Relaxed crystal structures

Ta2Cu (I4/mcm), relaxed in PBEsol:
{"group": "I4/mcm", "cell": {"a": 6.262, "c": 4.769}, "sites": [["Ta", "8h", 0.1557, 0.6557, 0], ["Cu", "4a", 0, 0, 0.25]]}

Ta2Cu (P4/nmm), relaxed in r2SCAN:
{"group": "P4/nmm", "origin": 2, "cell": {"a": 3.246, "c": 9.093}, "sites": [["Cu", "2c", 0.25, 0.25, 0.0678], ["Ta", "2c", 0.25, 0.25, 0.4094], ["Ta", "2c", 0.25, 0.25, 0.7742]]}

TaCu (P4/nmm), relaxed in r2SCAN:
{"group": "P4/nmm", "origin": 2, "cell": {"a": 3.206, "c": 11.684}, "sites": [["Cu", "2c", 0.25, 0.25, 0.0531], ["Cu", "2c", 0.25, 0.25, 0.8416], ["Ta", "2c", 0.25, 0.25, 0.2839], ["Ta", "2c", 0.25, 0.25, 0.5711]]}
